Relaxed point defects in HfGaPtLi (F-43m)

Each is one defect in a periodic cell, named by the atoms that it adds and removes. Nearby atoms may have rearranged, and its site needn't be the most stable one. Unless it was free, the lattice is the bulk crystal's, which may come from another functional.

Pt in place of one Li atom (Ga13Hf13Li12Pt14, charge -4, atomic moments summing to 0.8 μB), relaxed in r2SCAN+rVV10:
52
Lattice="9.3762 -3.1254 0 0 -9.3762 -3.1254 -3.1254 0 -9.3762" pbc="T T T"
Li 4.713 -10.959 -10.967
Pt 1.58 -10.772 -10.966
Pt -1.571 -7.808 -10.966
Li 1.577 -7.818 -10.942
Pt 4.666 -7.787 -10.919
Hf -0.03 -9.385 -9.403
Ga 3.139 -9.372 -9.38
Hf 6.241 -9.376 -9.408
Ga 0.003 -6.268 -9.358
Ga 6.254 -6.258 -9.401
Hf 3.009 -6.136 -9.299
Hf 0.115 -3.236 -9.318
Ga 3.125 -3.135 -9.342
Li -1.582 -7.843 -7.856
Li 4.682 -7.809 -7.88
Pt 4.866 -4.632 -7.861
Li -1.549 -1.604 -7.913
Pt 4.725 -10.907 -7.824
Pt 1.535 -8.001 -7.814
Pt -1.725 -4.708 -7.83
Pt 1.56 -4.711 -7.554
Hf -0.012 -6.265 -6.285
Ga 3.188 -6.313 -6.268
Hf 6.253 -6.236 -6.263
Ga -0.054 -3.067 -6.268
Hf 3.13 -3.109 -6.281
Ga 6.271 -3.132 -6.263
Ga -0.005 -9.41 -6.232
Hf 3.148 -9.399 -6.249
Ga 6.251 -9.39 -6.244
Li 4.703 -10.953 -4.658
Pt 7.813 -10.94 -4.67
Li 1.559 -7.831 -4.739
Pt 4.721 -7.84 -4.676
Li 7.824 -7.812 -4.722
Li 4.71 -4.684 -4.693
Pt 7.793 -4.656 -4.659
Li 1.545 -1.558 -4.702
Pt 1.525 -4.661 -4.564
Hf 0.038 -9.36 -3.159
Ga 3.125 -9.384 -3.15
Hf 3.121 -6.257 -3.168
Ga 3.129 -3.108 -3.16
Hf 6.286 -9.357 -3.128
Ga 6.268 -6.269 -3.142
Ga -0.006 -6.243 -3.13
Hf -0.022 -3.108 -3.11
Hf 6.255 -3.102 -3.126
Pt 4.687 -4.693 -1.742
Li 1.59 -4.674 -1.582
Pt 1.586 -1.592 -1.551
Li 7.781 -4.699 -1.533

Pt in place of one Hf atom (Ga13Hf12Li13Pt14, charge -4), loosely relaxed in r2SCAN+rVV10:
52
Lattice="9.3762 -3.1254 0 0 -9.3762 -3.1254 -3.1254 0 -9.3762" pbc="T T T"
Li 5.298 -11.453 -11.442
Li 1.582 -7.791 -10.882
Pt 4.692 -7.741 -10.922
Pt -1.48 -7.715 -10.835
Hf -0.028 -9.396 -9.38
Ga 3.179 -9.354 -9.359
Hf 6.227 -9.37 -9.395
Ga 6.269 -6.226 -9.358
Ga 3.143 -3.129 -9.376
Ga 0.056 -6.204 -9.344
Hf 3.164 -6.199 -9.303
Hf 0.017 -3.079 -9.301
Li -2.069 -0.946 -8.311
Pt 1.584 -7.795 -7.841
Li 4.739 -7.789 -7.771
Li -1.502 -7.737 -7.802
Pt -1.521 -4.71 -7.797
Pt 1.589 -1.53 -7.764
Pt 4.718 -10.874 -7.742
Li 1.607 -4.631 -7.747
Pt 4.636 -4.733 -7.575
Hf 6.338 -6.207 -6.266
Ga 0.003 -9.373 -6.212
Hf 3.112 -9.291 -6.213
Ga 6.274 -9.312 -6.238
Ga 3.116 -6.267 -6.179
Hf 0.099 -6.243 -6.206
Ga 0.006 -3.092 -6.231
Hf 3.193 -3.025 -6.235
Ga 6.284 -3.096 -6.149
Li 4.682 -10.874 -4.672
Pt 7.803 -10.714 -4.73
Pt 4.726 -7.808 -4.691
Li 7.863 -7.815 -4.666
Li 4.715 -4.676 -4.674
Pt 1.608 -4.601 -4.674
Li 1.615 -1.515 -4.668
Pt 7.822 -4.677 -4.625
Li 1.04 -8.331 -4.074
Ga 6.155 -6.359 -3.21
Ga 3.2 -9.341 -3.086
Hf 3.093 -6.267 -3.142
Ga 0.041 -6.163 -3.082
Hf 0.083 -3.067 -3.083
Ga 3.194 -3.128 -3.109
Hf 6.288 -3.034 -3.07
Hf 6.318 -9.389 -3.045
Li 7.425 -5.06 -1.956
Pt 4.7 -4.69 -1.569
Pt 1.784 -1.598 -1.595
Li 1.631 -4.673 -1.5
Pt 8.657 -3.849 -0.692

Pt in place of one Hf atom (Ga13Hf12Li13Pt14, charge -3, atomic moments summing to 0.7 μB), loosely relaxed in r2SCAN+rVV10:
52
Lattice="9.3762 -3.1254 0 0 -9.3762 -3.1254 -3.1254 0 -9.3762" pbc="T T T"
Li 5.267 -11.423 -11.414
Li 1.577 -7.787 -10.877
Pt 4.68 -7.741 -10.928
Pt -1.49 -7.713 -10.835
Hf -0.029 -9.392 -9.384
Ga 3.171 -9.357 -9.361
Hf 6.216 -9.37 -9.391
Ga 6.297 -6.259 -9.383
Ga 3.112 -3.08 -9.428
Ga 0.045 -6.201 -9.346
Hf 3.158 -6.19 -9.318
Hf 0.007 -3.071 -9.316
Li -2.045 -0.97 -8.282
Pt 1.574 -7.785 -7.848
Li 4.719 -7.797 -7.768
Li -1.506 -7.735 -7.8
Pt -1.529 -4.702 -7.79
Li 1.586 -4.624 -7.757
Pt 1.587 -1.539 -7.772
Pt 4.7 -10.861 -7.736
Pt 4.628 -4.723 -7.566
Ga -0.019 -9.373 -6.211
Hf 3.089 -9.276 -6.213
Ga 6.278 -9.313 -6.239
Ga 3.104 -6.263 -6.177
Hf 0.098 -6.244 -6.203
Hf 6.319 -6.202 -6.249
Ga -0.004 -3.086 -6.233
Hf 3.184 -3.03 -6.219
Ga 6.279 -3.083 -6.141
Li 4.656 -10.853 -4.702
Pt 7.806 -10.759 -4.73
Pt 4.725 -7.811 -4.694
Li 7.856 -7.819 -4.674
Li 4.688 -4.685 -4.663
Pt 1.595 -4.603 -4.671
Li 1.599 -1.516 -4.664
Pt 7.814 -4.673 -4.626
Li 1.005 -8.362 -4.023
Ga 6.148 -6.359 -3.203
Hf 3.082 -6.276 -3.151
Hf 6.311 -9.386 -3.053
Ga 3.202 -9.339 -3.084
Ga 0.03 -6.164 -3.085
Hf 0.064 -3.075 -3.095
Ga 3.172 -3.117 -3.107
Hf 6.26 -3.04 -3.091
Li 7.432 -5.031 -1.978
Pt 4.688 -4.684 -1.577
Pt 1.737 -1.576 -1.595
Li 1.632 -4.693 -1.517
Pt 8.628 -3.881 -0.614

Ga in place of one Pt atom (Ga14Hf13Li13Pt12, charge -1, atomic moments summing to 1.4 μB), loosely relaxed in r2SCAN+rVV10:
52
Lattice="9.3762 -3.1254 0 0 -9.3762 -3.1254 -3.1254 0 -9.3762" pbc="T T T"
Ga -1.864 -8.12 -11.241
Li 4.735 -10.973 -10.968
Li 1.694 -7.835 -10.939
Pt 4.724 -7.802 -10.946
Ga 3.18 -9.373 -9.382
Hf 6.455 -9.409 -9.446
Hf -0.063 -9.182 -9.429
Ga 6.254 -6.282 -9.371
Hf 3.134 -6.246 -9.357
Ga 3.103 -3.111 -9.366
Ga 0.02 -6.227 -9.348
Hf 0.037 -3.112 -9.349
Li 4.741 -7.872 -7.869
Pt 4.738 -10.902 -7.83
Pt 1.63 -7.806 -7.765
Li 1.619 -4.683 -7.779
Pt 4.637 -4.707 -7.763
Li -1.59 -1.559 -7.83
Pt 1.563 -1.518 -7.786
Li -1.562 -7.778 -7.685
Pt -1.546 -4.612 -7.742
Ga 0.016 -9.379 -6.285
Hf 3.157 -9.371 -6.244
Ga 6.247 -9.333 -6.248
Ga 3.128 -6.278 -6.185
Hf 0.047 -6.22 -6.241
Hf 6.231 -6.231 -6.229
Ga 0.023 -3.091 -6.242
Hf 3.139 -3.095 -6.23
Ga 6.25 -3.13 -6.238
Li 1.536 -1.472 -4.765
Li 4.715 -10.942 -4.697
Pt 7.788 -10.886 -4.733
Li 1.544 -7.884 -4.665
Li 7.824 -7.813 -4.72
Pt 1.589 -4.673 -4.654
Pt 7.82 -4.656 -4.7
Pt 4.68 -7.806 -4.635
Li 4.613 -4.755 -4.62
Hf 0.014 -3.102 -3.159
Ga 3.137 -9.394 -3.113
Hf 6.28 -9.372 -3.117
Ga 6.248 -6.277 -3.145
Ga 0.016 -6.241 -3.124
Ga 3.173 -3.117 -3.142
Hf 6.261 -3.104 -3.143
Hf 3.06 -6.304 -2.936
Li 7.687 -4.826 -1.702
Pt 4.76 -4.636 -1.562
Li 1.579 -4.533 -1.594
Pt 1.614 -1.6 -1.606
Hf 9.165 -3.338 -0.224

Ga in place of one Pt atom (Ga14Hf13Li13Pt12, charge -3), loosely relaxed in r2SCAN+rVV10:
52
Lattice="9.3762 -3.1254 0 0 -9.3762 -3.1254 -3.1254 0 -9.3762" pbc="T T T"
Li 4.539 -10.922 -11.022
Li 1.542 -7.847 -10.901
Pt 4.613 -7.743 -10.948
Ga -1.202 -8.167 -10.606
Hf 6.357 -9.475 -9.643
Ga 3.164 -9.376 -9.389
Ga -0.037 -6.249 -9.39
Hf 3.113 -6.215 -9.379
Ga 6.247 -6.212 -9.386
Hf -0.012 -3.084 -9.377
Ga 3.124 -3.143 -9.439
Hf 0.218 -9.599 -9.152
Li 4.795 -7.899 -7.954
Pt 4.698 -4.643 -7.858
Pt 1.602 -1.593 -7.876
Pt 4.685 -10.92 -7.828
Li -1.548 -7.861 -7.822
Pt 1.603 -7.751 -7.78
Pt -1.59 -4.67 -7.835
Li 1.558 -4.682 -7.828
Li -1.544 -1.535 -7.783
Ga 6.241 -9.367 -6.298
Hf 3.148 -9.349 -6.268
Hf -0.025 -6.217 -6.262
Ga 3.16 -6.22 -6.278
Hf 6.209 -6.225 -6.274
Ga -0.005 -3.148 -6.271
Hf 3.161 -3.107 -6.287
Ga 6.241 -3.107 -6.28
Ga -0.002 -9.39 -6.222
Li 1.593 -7.792 -4.863
Pt 7.733 -10.922 -4.773
Pt 1.567 -4.602 -4.773
Li 4.696 -10.938 -4.715
Pt 4.656 -7.792 -4.697
Li 7.765 -7.794 -4.729
Pt 7.751 -4.737 -4.658
Li 4.577 -4.788 -4.609
Li 1.719 -1.707 -4.556
Hf 6.234 -9.335 -3.163
Hf 6.22 -3.148 -3.155
Ga 3.103 -9.358 -3.139
Hf 0.109 -9.116 -3.057
Ga 0.021 -6.239 -3.128
Ga 6.184 -6.248 -3.1
Hf -0.029 -3.145 -3.136
Ga 3.142 -3.146 -3.114
Hf 2.863 -6.333 -3.017
Pt 4.635 -4.67 -1.57
Pt 1.563 -1.541 -1.595
Li 7.891 -4.628 -1.503
Li 1.563 -4.526 -1.528

Ga in place of one Pt atom (Ga14Hf13Li13Pt12, charge -5), loosely relaxed in r2SCAN+rVV10:
52
Lattice="9.3762 -3.1254 0 0 -9.3762 -3.1254 -3.1254 0 -9.3762" pbc="T T T"
Ga -1.958 -8.206 -11.312
Li 1.793 -7.901 -11.006
Pt 4.689 -7.769 -10.957
Li 4.719 -10.958 -10.934
Hf 6.694 -9.516 -9.553
Hf -0.173 -8.927 -9.528
Ga 3.192 -9.368 -9.395
Ga 6.236 -6.306 -9.367
Ga 3.114 -3.131 -9.394
Hf 3.118 -6.242 -9.347
Ga 0.074 -6.143 -9.281
Hf 0.051 -3.111 -9.336
Li 4.846 -8 -7.967
Pt 4.699 -10.862 -7.772
Pt 4.604 -4.721 -7.752
Pt 1.63 -1.557 -7.794
Li -1.589 -1.549 -7.808
Pt 1.654 -7.81 -7.739
Li 1.66 -4.653 -7.716
Pt -1.559 -4.568 -7.694
Li -1.602 -7.792 -7.589
Ga 0.014 -9.401 -6.3
Ga 6.253 -9.319 -6.256
Ga 0.042 -3.057 -6.255
Hf 3.147 -9.366 -6.212
Ga 3.13 -6.312 -6.157
Hf 0.045 -6.209 -6.241
Hf 6.194 -6.194 -6.223
Hf 3.18 -3.091 -6.189
Ga 6.247 -3.1 -6.169
Li 1.454 -1.347 -4.89
Pt 7.774 -10.913 -4.791
Li 7.822 -7.756 -4.755
Li 4.714 -10.94 -4.712
Li 1.522 -7.887 -4.652
Pt 4.725 -7.822 -4.656
Pt 1.608 -4.653 -4.685
Pt 7.835 -4.703 -4.695
Li 4.473 -4.889 -4.496
Hf 6.332 -9.396 -3.158
Ga 6.238 -6.287 -3.158
Hf 0.03 -3.102 -3.182
Hf 6.233 -3.136 -3.178
Ga 3.205 -9.376 -3.078
Ga 0.018 -6.181 -3.129
Ga 3.159 -3.105 -3.149
Hf 2.946 -6.428 -2.69
Li 7.667 -4.862 -1.752
Pt 4.771 -4.607 -1.594
Li 1.576 -4.445 -1.612
Pt 1.611 -1.624 -1.598
Hf 9.126 -3.372 -0.234

Ga in place of one Pt atom (Ga14Hf13Li13Pt12, charge -2, atomic moments summing to 0.7 μB), loosely relaxed in r2SCAN+rVV10:
52
Lattice="9.3762 -3.1254 0 0 -9.3762 -3.1254 -3.1254 0 -9.3762" pbc="T T T"
Li 4.559 -10.922 -11.019
Pt 4.625 -7.748 -10.954
Li 1.536 -7.854 -10.893
Ga -1.26 -8.173 -10.603
Hf 6.353 -9.443 -9.605
Ga 3.164 -9.378 -9.393
Ga -0.026 -6.246 -9.391
Hf 3.111 -6.218 -9.381
Ga 6.247 -6.217 -9.389
Hf -0.01 -3.089 -9.375
Ga 3.121 -3.138 -9.434
Hf 0.217 -9.613 -9.141
Li 4.775 -7.885 -7.943
Pt 4.706 -4.64 -7.863
Pt 1.597 -1.592 -7.871
Pt 4.689 -10.92 -7.834
Li -1.546 -7.864 -7.823
Pt 1.6 -7.752 -7.78
Pt -1.593 -4.679 -7.846
Li 1.565 -4.684 -7.83
Li -1.54 -1.539 -7.783
Ga 6.238 -9.37 -6.299
Hf 3.146 -9.347 -6.274
Hf -0.027 -6.214 -6.266
Ga 3.162 -6.216 -6.28
Hf 6.215 -6.228 -6.276
Ga -0.004 -3.154 -6.265
Hf 3.156 -3.109 -6.289
Ga 6.232 -3.134 -6.253
Ga -0.002 -9.385 -6.217
Li 1.593 -7.779 -4.86
Pt 7.742 -10.915 -4.764
Pt 1.576 -4.614 -4.759
Li 4.695 -10.939 -4.719
Pt 4.656 -7.785 -4.704
Li 7.755 -7.795 -4.726
Pt 7.747 -4.731 -4.657
Li 4.592 -4.783 -4.612
Li 1.725 -1.708 -4.556
Hf 6.228 -9.336 -3.16
Ga 3.111 -9.36 -3.144
Hf 0.106 -9.157 -3.086
Ga 6.186 -6.251 -3.1
Ga 0.02 -6.223 -3.141
Hf -0.033 -3.125 -3.142
Ga 3.147 -3.145 -3.116
Hf 6.225 -3.141 -3.148
Hf 2.888 -6.319 -3.033
Pt 4.638 -4.672 -1.576
Li 1.564 -4.528 -1.551
Pt 1.566 -1.535 -1.583
Li 7.874 -4.631 -1.504

Ga in place of one Pt atom (Ga14Hf13Li13Pt12, charge -4, atomic moments summing to 0.7 μB), loosely relaxed in r2SCAN+rVV10:
52
Lattice="9.3762 -3.1254 0 0 -9.3762 -3.1254 -3.1254 0 -9.3762" pbc="T T T"
Li 4.497 -10.94 -11.018
Li 1.544 -7.846 -10.904
Pt 4.593 -7.734 -10.936
Ga -1.197 -8.19 -10.587
Hf 6.384 -9.51 -9.722
Ga 3.134 -3.146 -9.455
Ga 3.166 -9.376 -9.375
Ga -0.039 -6.228 -9.372
Hf 3.11 -6.209 -9.375
Ga 6.246 -6.206 -9.384
Hf 0.005 -3.069 -9.368
Hf 0.241 -9.617 -9.132
Li 4.833 -7.924 -7.984
Pt 4.694 -4.638 -7.872
Pt 1.629 -1.597 -7.873
Pt 4.679 -10.912 -7.805
Li -1.549 -7.863 -7.814
Pt 1.604 -7.736 -7.772
Li 1.574 -4.669 -7.825
Pt -1.598 -4.644 -7.826
Li -1.547 -1.532 -7.786
Ga 6.249 -9.362 -6.31
Hf 3.15 -9.345 -6.268
Hf -0.036 -6.198 -6.266
Ga 3.166 -6.219 -6.286
Hf 6.197 -6.203 -6.275
Ga 0.008 -3.143 -6.274
Hf 3.176 -3.112 -6.27
Ga 6.222 -3.121 -6.254
Ga 0.013 -9.4 -6.219
Li 1.592 -7.773 -4.902
Pt 7.717 -10.941 -4.806
Li 7.742 -7.756 -4.752
Pt 1.58 -4.602 -4.783
Li 4.71 -10.944 -4.742
Pt 4.669 -7.78 -4.713
Pt 7.764 -4.762 -4.652
Li 4.517 -4.866 -4.549
Li 1.735 -1.73 -4.526
Ga 3.114 -9.361 -3.176
Hf 6.24 -9.331 -3.179
Ga -0.044 -6.203 -3.176
Hf 6.215 -3.173 -3.175
Ga 6.175 -6.25 -3.09
Hf -0.025 -3.165 -3.134
Ga 3.145 -3.162 -3.107
Hf 0.142 -9.041 -3.032
Hf 2.764 -6.37 -2.975
Pt 4.631 -4.669 -1.569
Pt 1.563 -1.561 -1.601
Li 7.93 -4.605 -1.483
Li 1.582 -4.488 -1.487

Pt in place of one Li atom (Ga27Hf27Li26Pt28, charge +3), relaxed in r2SCAN+rVV10:
108
Lattice="-9.3762 0 9.3762 0 9.3762 9.3762 -9.3762 9.3762 0" pbc="T T T"
Hf -6.259 6.265 0.005
Li -1.562 1.566 1.561
Li -4.688 4.695 1.568
Li -7.819 7.82 1.556
Hf -3.124 0.016 3.12
Hf -6.254 3.135 3.122
Ga -3.129 3.127 3.127
Hf -0.009 3.132 3.122
Ga -6.249 6.246 3.126
Hf -9.37 6.265 3.118
Ga -9.377 9.374 3.129
Hf -6.258 9.376 3.119
Li -4.691 1.583 4.684
Li -7.804 4.695 4.687
Pt -4.689 4.687 4.687
Li -1.578 4.695 4.683
Li -10.924 7.832 4.686
Pt -7.812 7.809 4.689
Li -4.69 7.807 4.685
Pt -10.94 10.94 4.689
Li -7.83 10.927 4.689
Ga -6.249 3.127 6.248
Hf -3.128 3.136 6.248
Ga -3.128 6.247 6.248
Hf -6.254 6.26 6.25
Hf -6.257 0.017 6.252
Hf -9.37 3.132 6.252
Hf -12.488 6.274 6.264
Ga -9.378 6.263 6.268
Hf -0.009 6.264 6.253
Ga -12.49 9.374 6.263
Hf -9.379 9.387 6.251
Ga -6.267 9.373 6.267
Hf -3.124 9.377 6.253
Ga -9.379 12.486 6.262
Hf -6.267 12.495 6.265
Li -7.814 1.568 7.813
Li -10.927 4.693 7.825
Pt -7.81 4.683 7.811
Li -4.692 4.696 7.797
Li -14.067 7.832 7.825
Pt -10.936 7.819 7.816
Li -7.821 7.822 7.817
Pt -4.688 7.808 7.812
Li -1.562 7.82 7.812
Pt -14.063 10.94 7.812
Li -10.94 10.94 7.813
Pt -7.819 10.937 7.816
Li -4.689 10.929 7.828
Pt -10.94 14.059 7.813
Li -7.832 14.067 7.827
Hf -9.378 0.009 9.375
Hf -12.501 3.132 9.382
Ga -9.377 3.127 9.376
Hf -6.255 3.132 9.368
Ga -12.484 6.264 9.373
Hf -9.38 6.262 9.373
Ga -6.27 6.265 9.378
Hf -3.123 6.263 9.367
Ga -15.624 9.374 9.375
Hf -12.502 9.388 9.374
Ga -9.38 9.377 9.373
Hf -6.255 9.388 9.373
Ga -3.128 9.374 9.376
Ga -12.491 12.486 9.374
Hf -9.38 12.509 9.374
Ga -6.266 12.484 9.378
Ga -9.377 15.621 9.375
Pt -10.941 4.683 10.942
Li -7.834 4.691 10.918
Pt -14.064 7.809 10.94
Li -10.935 7.823 10.93
Pt -7.825 7.825 10.928
Li -4.687 7.835 10.917
Pt -17.194 10.935 10.935
Li -14.064 10.925 10.922
Pt -10.937 10.937 10.934
Li -7.819 10.937 10.932
Pt -4.688 10.94 10.939
Pt -14.067 14.065 10.944
Li -10.924 14.067 10.92
Pt -7.814 14.059 10.937
Pt -10.94 17.187 10.939
Hf -12.503 6.26 12.499
Ga -9.376 6.265 12.483
Hf -6.274 6.281 12.478
Ga -12.486 9.374 12.486
Hf -9.38 9.389 12.497
Ga -6.266 9.375 12.487
Ga -15.669 12.455 12.461
Hf -12.489 12.495 12.486
Ga -9.374 12.485 12.487
Ga -12.46 15.663 12.458
Pt -10.941 7.808 14.064
Li -7.833 7.836 14.064
Pt -14.064 10.935 14.067
Li -10.925 10.929 14.061
Pt -7.813 10.94 14.064
Pt -17.185 14.066 14.063
Pt -14.071 14.065 14.057
Pt -10.941 14.066 14.065
Pt -14.065 17.18 14.061
Ga -9.376 9.375 15.624
Ga -12.459 12.456 15.668
Ga -15.671 15.664 15.668
Pt -10.933 10.934 17.195
Pt -14.066 14.064 17.185
Pt -17.19 17.187 17.189

Ga in place of one Pt atom (Ga28Hf27Li27Pt26, charge +3), relaxed in r2SCAN+rVV10:
108
Lattice="-9.3762 0 9.3762 0 9.3762 9.3762 -9.3762 9.3762 0" pbc="T T T"
Li -1.617 1.571 1.564
Li -4.694 4.687 1.562
Li -7.813 7.762 1.563
Ga -3.139 3.124 3.132
Ga -6.244 6.231 3.132
Hf -0.04 3.174 3.167
Ga -9.403 9.34 3.158
Hf -6.214 9.348 3.163
Li -4.693 1.564 4.683
Li -7.813 4.687 4.681
Pt -4.685 4.686 4.692
Li -1.596 4.728 4.721
Li -10.959 7.801 4.709
Pt -7.807 7.816 4.682
Li -4.655 7.788 4.721
Pt -10.929 10.937 4.682
Li -7.816 10.949 4.747
Ga -6.244 3.124 6.237
Ga -9.376 6.245 6.252
Ga -3.123 6.246 6.253
Hf -12.5 6.256 6.252
Hf -6.261 6.256 6.253
Ga -12.499 9.368 6.253
Hf -9.378 9.38 6.263
Ga -6.246 9.368 6.268
Hf -12.501 12.495 6.251
Ga -9.379 12.501 6.27
Hf -6.246 12.512 6.266
Li -7.81 1.572 7.756
Li -10.957 4.713 7.796
Pt -7.811 4.677 7.821
Li -4.655 4.728 7.781
Li -14.043 7.801 7.793
Pt -10.937 7.811 7.816
Li -7.815 7.826 7.819
Pt -4.684 7.808 7.813
Li -1.595 7.788 7.78
Pt -14.07 10.937 7.824
Li -10.933 10.941 7.819
Pt -7.811 10.934 7.811
Li -4.696 10.945 7.822
Pt -10.939 14.061 7.814
Li -7.812 14.064 7.82
Hf -6.209 3.173 9.337
Ga -15.595 9.339 9.349
Hf -0.036 9.346 9.339
Ga -9.398 3.143 9.354
Ga -12.501 6.246 9.377
Hf -9.379 6.269 9.373
Ga -6.245 6.262 9.375
Hf -12.489 9.38 9.374
Ga -9.37 9.373 9.382
Hf -6.252 9.383 9.38
Ga -3.138 9.367 9.376
Ga -12.484 12.5 9.374
Hf -9.372 12.503 9.38
Ga -6.253 12.493 9.383
Hf -3.138 12.511 9.374
Hf -12.501 15.633 9.388
Ga -9.378 15.607 9.375
Hf -6.246 15.62 9.374
Pt -10.931 4.677 10.942
Li -7.813 4.754 10.938
Pt -14.071 7.817 10.946
Li -10.933 7.826 10.937
Pt -7.811 7.803 10.941
Li -4.692 7.825 10.942
Li -14.004 10.947 10.938
Pt -10.942 10.934 10.942
Li -7.812 10.941 10.939
Pt -4.682 10.934 10.94
Ga -17.191 10.958 10.938
Pt -14.068 14.053 10.941
Li -10.932 14.064 10.94
Pt -7.812 14.065 10.941
Pt -10.928 17.192 10.937
Hf -12.5 6.256 12.491
Ga -9.377 6.263 12.507
Hf -6.246 6.268 12.505
Ga -12.484 9.368 12.507
Hf -9.372 9.383 12.499
Ga -6.252 9.373 12.501
Hf -3.135 9.38 12.505
Ga -15.599 12.521 12.531
Hf -12.487 12.512 12.506
Ga -9.37 12.492 12.5
Hf -6.253 12.503 12.499
Ga -12.497 15.622 12.507
Hf -9.379 15.62 12.506
Pt -10.939 7.807 14.069
Li -7.81 7.825 14.059
Pt -14.068 10.932 14.061
Li -10.93 10.945 14.056
Pt -7.813 10.933 14.071
Pt -17.188 14.053 14.062
Li -14.045 14.09 14.082
Pt -10.936 14.059 14.065
Pt -14.062 17.186 14.066
Hf -12.5 9.394 15.628
Ga -9.377 9.367 15.614
Hf -6.247 9.38 15.616
Ga -12.499 12.498 15.63
Hf -9.379 12.512 15.614
Hf -18.74 15.633 15.627
Ga -15.622 15.622 15.631
Pt -10.931 10.933 17.198
Pt -14.063 14.059 17.194
Pt -17.192 17.191 17.2

One Li vacancy (Ga27Hf27Li26Pt27, charge -1), relaxed in r2SCAN+rVV10:
107
Lattice="-9.3762 0 9.3762 0 9.3762 9.3762 -9.3762 9.3762 0" pbc="T T T"
Li -1.561 1.565 1.559
Li -4.688 4.692 1.555
Li -7.815 7.819 1.559
Hf -3.124 0.008 3.123
Hf -6.25 3.133 3.125
Ga -3.123 3.121 3.126
Ga -6.25 6.247 3.126
Hf -9.377 6.26 3.122
Ga -9.375 9.372 3.131
Li -4.688 1.561 4.686
Li -7.819 4.692 4.686
Pt -4.687 4.683 4.689
Li -1.556 4.692 4.687
Li -10.952 7.804 4.702
Pt -7.811 7.807 4.69
Li -4.688 7.823 4.686
Pt -10.938 10.935 4.69
Li -7.8 10.956 4.701
Hf -3.126 3.133 6.25
Hf -6.25 6.257 6.249
Hf -9.376 9.384 6.249
Hf -6.253 0.008 6.252
Hf -9.376 3.13 6.252
Ga -6.25 3.12 6.253
Ga -9.38 6.248 6.254
Ga -3.123 6.247 6.253
Ga -12.497 9.366 6.255
Ga -6.251 9.378 6.253
Ga -9.368 12.495 6.254
Li -7.815 1.565 7.813
Li -10.951 4.706 7.799
Pt -7.811 4.682 7.814
Li -4.687 4.692 7.817
Li -14.049 7.804 7.8
Pt -10.953 7.792 7.798
Li -7.811 7.815 7.81
Pt -4.687 7.807 7.814
Li -1.56 7.819 7.814
Pt -14.061 10.935 7.814
Li -10.94 10.944 7.81
Pt -7.797 10.948 7.8
Li -4.702 10.955 7.798
Pt -10.938 14.057 7.814
Li -7.8 14.052 7.799
Hf -9.377 0.008 9.375
Hf -12.5 3.131 9.375
Ga -9.375 3.123 9.377
Hf -6.253 3.13 9.375
Ga -12.497 6.248 9.371
Ga -6.252 6.248 9.383
Hf -15.629 6.26 9.375
Hf -9.376 6.256 9.375
Hf -3.123 6.26 9.375
Ga -15.621 9.372 9.377
Hf -12.502 9.383 9.375
Ga -9.374 9.369 9.377
Hf -6.25 9.383 9.375
Ga -3.128 9.372 9.377
Ga -12.498 12.494 9.383
Hf -9.376 12.508 9.375
Ga -6.251 12.495 9.37
Ga -9.374 15.616 9.377
Pt -10.937 4.682 10.94
Li -7.801 4.706 10.95
Pt -14.062 7.807 10.94
Li -10.94 7.815 10.939
Pt -17.188 10.933 10.941
Li -7.811 10.944 10.939
Pt -4.687 10.934 10.94
Li -14.049 10.955 10.95
Pt -14.063 14.058 10.911
Pt -7.811 14.057 10.941
Pt -10.938 17.183 10.941
Pt -7.794 7.791 10.957
Li -4.703 7.803 10.95
Pt -10.951 10.948 10.954
Li -10.952 14.052 10.95
Hf -9.376 3.132 12.499
Ga -9.369 6.248 12.5
Hf -12.502 6.257 12.501
Hf -15.629 9.384 12.499
Ga -12.498 9.377 12.5
Hf -9.376 9.383 12.501
Ga -6.252 9.366 12.499
Ga -15.613 12.511 12.515
Ga -9.38 12.494 12.5
Ga -12.515 15.609 12.517
Hf -12.568 12.574 12.567
Hf -15.56 15.567 12.568
Li -7.801 7.805 14.047
Li -10.951 10.955 14.047
Pt -10.938 7.807 14.065
Pt -14.062 10.907 14.064
Pt -7.811 10.934 14.064
Pt -17.214 14.061 14.066
Pt -10.909 14.059 14.065
Pt -14.063 17.213 14.066
Hf -9.376 6.26 15.628
Hf -12.5 9.384 15.627
Ga -9.375 9.372 15.624
Ga -12.513 12.511 15.615
Hf -15.559 12.575 15.559
Ga -15.612 15.611 15.615
Hf -12.568 15.566 15.56
Pt -10.938 10.934 17.19
Pt -14.063 14.06 17.217
Pt -17.188 17.184 17.191
